Relaxed surfaces of PS6RePt8O32 (P-4)

Miller indices refer to the conventional cell with roughly a = 8.7 Å, c = 8.9 Å. A slab's termination, or an adsorbate's site, needn't be the most stable one. Unless it was free, the lattice is the bulk crystal's, which may come from another functional.

A (100) slab (64 O, 2 P, 16 Pt, 2 Re and 12 S atoms), relaxed in r2SCAN with the first 50 atoms held:
96
Lattice="8.9138 0 0 0 8.6697 0 0 0 31.8339" pbc="T T F"
Pt 2.172 0.072 11.629
Pt 2.236 4.331 11.603
O 0.826 3.54 12.818
O 3.633 3.529 12.826
O 0.794 7.869 12.823
O 3.618 7.891 12.815
O 5.276 0.95 12.973
O 8.062 0.947 12.967
O 5.281 5.275 12.961
O 8.088 5.283 12.972
S 4.446 0 13.766
S 8.88 0 13.766
Pt 6.677 2.172 13.77
S 0 4.335 13.766
S 4.457 4.335 13.766
Pt 6.677 6.498 13.763
O 5.281 3.394 14.572
O 8.088 3.386 14.561
O 5.276 7.72 14.56
O 8.062 7.722 14.566
O 0.794 0.801 14.71
O 3.618 0.779 14.718
O 0.826 5.13 14.715
O 3.633 5.14 14.707
Pt 2.236 4.339 15.93
Pt 2.172 8.597 15.904
O 3.517 7.669 17.003
O 5.397 1.098 17.1
O 0.832 7.822 17.117
O 0.852 3.535 17.154
O 3.638 3.542 17.151
O 8.082 0.984 17.254
O 5.296 5.286 17.323
O 8.119 5.278 17.301
Pt 6.741 2.197 18.029
P 0 0 18.101
Re 4.457 0 18.101
S 0.034 4.335 18.101
S 4.468 4.335 18.101
Pt 6.741 6.473 18.174
O 5.296 3.384 18.88
O 8.119 3.391 18.902
O 8.082 7.685 18.949
O 0.852 5.135 19.049
O 0.832 0.848 19.086
O 3.638 5.128 19.051
O 5.397 7.572 19.103
O 3.517 1.001 19.199
Pt 2.172 0.072 20.299
Pt 2.236 4.331 20.273
O 5.422 0.862 8.234
O 0.564 3.464 8.185
O 3.479 7.501 8.17
O 3.113 4.527 8.499
O 8.071 5.385 8.527
O 8.098 0.934 8.648
O 0.955 7.927 8.649
O 5.345 5.336 8.715
Pt 2.05 6.285 8.838
Pt 6.618 2.127 9.156
S 8.804 4.237 9.16
Re 4.42 8.514 9.266
S 4.321 4.487 9.36
O 4.819 3.11 9.508
P 8.91 0.017 9.579
Pt 6.754 6.507 9.551
O 7.894 3.481 10.083
O 0.903 5.027 10.111
O 3.451 0.831 10.344
O 5.331 7.549 10.427
O 8.053 7.709 10.413
O 0.756 0.921 10.574
O 3.921 5.043 10.689
O 0.601 7.931 21.316
O 3.819 8.001 21.333
O 8.127 5.141 21.438
O 5.232 5.151 21.437
O 0.924 3.523 21.58
O 3.538 3.52 21.597
Pt 6.683 6.309 22.179
O 5.051 1.11 22.389
O 8.306 1.086 22.351
S 0.07 4.41 22.419
S 4.392 4.413 22.429
S 0.002 8.438 22.58
S 4.441 8.458 22.601
Pt 6.689 2.279 22.826
O 7.967 7.444 23.111
O 5.4 7.457 23.099
O 5.229 3.576 23.346
O 8.164 3.56 23.34
O 0.835 5.274 23.337
O 3.627 5.274 23.352
Pt 2.23 6.834 23.488
O 1.036 8.488 23.654
O 3.424 8.484 23.692

A (100) slab (64 O, 2 P, 16 Pt, 2 Re and 12 S atoms), relaxed in r2SCAN with the first 47 atoms held:
96
Lattice="8.9138 0 0 0 8.6697 0 0 0 30.6729" pbc="T T F"
O 5.397 1.098 11.545
O 0.852 3.535 11.599
O 3.638 3.542 11.596
O 0.832 7.822 11.562
O 8.082 0.984 11.698
O 8.119 5.278 11.745
O 5.296 5.286 11.767
P 0 0 12.546
Re 4.457 0 12.546
Pt 6.741 2.197 12.474
S 0.034 4.335 12.546
S 4.468 4.335 12.546
Pt 6.741 6.473 12.618
O 5.296 3.384 13.325
O 8.119 3.391 13.347
O 8.082 7.685 13.394
O 0.832 0.848 13.53
O 0.852 5.135 13.493
O 3.638 5.128 13.496
O 5.397 7.572 13.547
O 3.517 1.001 13.644
Pt 2.172 0.072 14.743
Pt 2.236 4.331 14.718
O 0.826 3.54 15.932
O 3.633 3.529 15.941
O 0.794 7.869 15.937
O 3.618 7.891 15.93
O 5.276 0.95 16.088
O 8.062 0.947 16.081
O 5.281 5.275 16.076
O 8.088 5.283 16.086
S 4.446 0 16.881
S 8.88 0 16.881
Pt 6.677 2.172 16.885
S 0 4.335 16.881
S 4.457 4.335 16.881
Pt 6.677 6.498 16.877
O 5.281 3.394 17.686
O 8.088 3.386 17.676
O 5.276 7.72 17.674
O 8.062 7.722 17.681
O 0.794 0.801 17.824
O 3.618 0.779 17.832
O 0.826 5.13 17.829
O 3.633 5.14 17.821
Pt 2.236 4.339 19.044
Pt 2.172 8.597 19.019
O 0.719 7.922 7.236
O 3.737 7.88 7.194
O 0.732 3.552 7.272
O 3.693 3.566 7.263
O 5.322 0.987 7.528
O 8.002 0.997 7.521
O 5.339 5.298 7.528
O 8.031 5.315 7.536
S 4.44 4.298 8.216
S 8.908 4.293 8.224
S 4.438 8.618 8.177
S 8.886 8.646 8.195
Pt 6.662 2.197 8.346
Pt 6.676 6.517 8.33
O 5.306 3.414 9.118
O 8.017 3.422 9.115
O 5.313 7.742 9.084
O 8.014 7.759 9.085
O 3.588 0.715 9.158
O 0.782 0.78 9.19
O 0.807 5.102 9.21
O 3.638 5.123 9.198
Pt 2.157 8.57 10.315
Pt 2.234 4.331 10.36
O 3.514 7.68 11.447
O 0.792 3.481 20.14
O 3.706 3.482 20.146
O 5.403 1.106 20.263
O 0.906 7.806 20.327
O 3.529 8.004 20.281
O 8.087 0.861 20.441
O 8.105 5.229 20.374
O 5.207 5.333 20.361
Pt 6.787 2.15 21.138
S 0.04 4.289 21.142
S 4.485 4.293 21.123
Pt 6.702 6.382 21.246
P 8.886 8.534 21.3
Re 4.567 0.127 21.488
O 5.395 3.414 21.888
O 8.176 3.335 21.987
O 3.592 4.925 22.147
O 0.939 5.009 22.086
O 8.068 7.49 22.079
O 5.381 7.41 22.214
O 0.634 0.594 22.505
Pt 2.229 3.461 22.644
Pt 2.489 1.032 22.741
O 4.41 1.053 23.054
